Relaxed structures: RuAl(110) on W2C(101) (ζ-Fe2N structure)

The metal film is strained to fit the substrate, and the learned potential PET-MAD placed it. DFT then relaxed the substrate's upper half and the film's two nearest planes, with the rest of the film rigid.

The substrate's slab alone (24 C and 48 W atoms), relaxed in r2SCAN+rVV10:
72
Lattice="-7.0126 6.0644 0 -7.0126 -6.0644 0 0 0 28.5988" pbc="T T F"
C -4.879 -2.286 5.5
C -4.879 3.778 5.5
C -8.389 -3.821 5.686
W -6.372 -3.797 5.741
C -8.369 -0.767 5.712
C -1.356 -0.767 5.712
C -8.389 2.243 5.686
W -6.372 2.267 5.741
W -6.339 -0.765 5.764
W -6.339 5.299 5.764
W -10.357 -0.906 6.175
W -3.344 -0.906 6.175
W -10.374 2.391 6.168
W -3.362 2.391 6.168
W -8.213 -2.298 7.194
W -8.21 0.742 7.227
W -1.197 0.743 7.227
W -8.213 3.766 7.194
C -10.305 0.749 7.456
C -3.292 0.749 7.456
W -12.389 0.762 7.699
W -5.376 0.762 7.699
W -5.358 -2.315 7.8
W -5.358 3.75 7.8
W -10.125 -0.756 8.939
W -3.112 -0.756 8.939
W -10.127 2.262 8.934
W -3.115 2.262 8.934
C -8.67 -2.296 9.223
C -12.188 -0.734 9.216
C -5.175 -0.734 9.216
C -8.67 3.768 9.223
W -7.198 -3.777 9.523
W -7.24 -0.745 9.477
W -7.198 2.287 9.523
W -7.24 5.319 9.477
W -5.049 -2.303 10.667
W -12.001 0.723 10.724
W -4.988 0.723 10.724
W -5.049 3.761 10.667
C -7.088 -5.313 10.94
C -7.088 0.751 10.94
C -10.609 2.278 11.041
C -3.597 2.278 11.041
W -9.171 0.751 11.243
W -2.159 0.751 11.243
W -9.182 -2.264 11.262
W -9.182 3.801 11.262
W -7.01 -3.796 12.44
W -7.01 2.268 12.44
W -6.942 -0.696 12.473
W -6.942 5.369 12.473
C -5.54 -2.271 12.693
C -9.016 -0.727 12.739
C -2.004 -0.727 12.739
C -5.54 3.793 12.693
W -11.087 -0.723 12.958
W -4.074 -0.723 12.958
W -11.055 2.35 13.102
W -4.043 2.35 13.102
W -8.781 -2.454 13.936
W -8.781 3.611 13.936
W -8.956 0.863 14.107
W -1.944 0.863 14.107
W -12.971 0.701 14.482
C -10.94 0.706 14.532
W -5.958 0.701 14.482
C -3.927 0.706 14.532
W -6.189 -2.277 14.584
W -6.189 3.788 14.584
C -7.452 -3.9 14.833
C -7.452 2.165 14.833

The strained film alone (28 Al and 28 Ru atoms), relaxed in r2SCAN+rVV10:
56
Lattice="-7.0126 6.0644 0 -7.0126 -6.0644 0 0 0 28.5988" pbc="T T F"
Al -6.858 -5.137 16.762
Ru -8.361 -2.971 16.841
Al -5.856 -2.538 16.762
Ru -3.352 -2.105 16.841
Ru -12.368 -1.239 16.841
Al -9.864 -0.805 16.762
Ru -7.359 -0.372 16.841
Al -4.855 0.061 16.762
Ru -2.35 0.494 16.841
Ru -11.366 1.36 16.841
Al -8.862 1.794 16.762
Ru -6.357 2.227 16.841
Al -3.853 2.66 16.762
Al -7.86 4.393 16.762
Ru -6.358 -3.838 18.934
Ru -10.365 -2.105 18.934
Ru -5.356 -1.239 18.934
Ru -9.364 0.494 18.934
Ru -4.355 1.36 18.934
Ru -8.362 3.093 18.934
Ru -7.36 5.692 18.934
Al -8.863 -4.271 18.963
Al -7.861 -1.672 18.963
Al -2.852 -0.806 18.963
Al -11.868 0.061 18.963
Al -6.859 0.927 18.963
Al -10.866 2.66 18.963
Al -5.857 3.526 18.963
Al -6.86 -5.137 21.067
Ru -8.362 -2.971 21.067
Al -5.858 -2.538 21.067
Ru -3.353 -2.105 21.067
Ru -12.37 -1.239 21.067
Al -9.865 -0.806 21.067
Ru -7.36 -0.372 21.067
Al -4.856 0.061 21.067
Ru -2.351 0.494 21.067
Ru -11.368 1.36 21.067
Al -8.863 1.793 21.067
Ru -6.359 2.227 21.067
Al -3.854 2.66 21.067
Al -7.861 4.393 21.067
Al -8.863 -4.271 23.172
Ru -6.359 -3.838 23.172
Ru -10.366 -2.105 23.172
Al -7.861 -1.672 23.172
Ru -5.357 -1.239 23.172
Al -2.852 -0.806 23.172
Al -11.869 0.061 23.172
Ru -9.364 0.494 23.172
Al -6.86 0.927 23.172
Ru -4.355 1.36 23.172
Al -10.867 2.66 23.172
Ru -8.362 3.093 23.172
Al -5.858 3.526 23.172
Ru -7.36 5.692 23.172
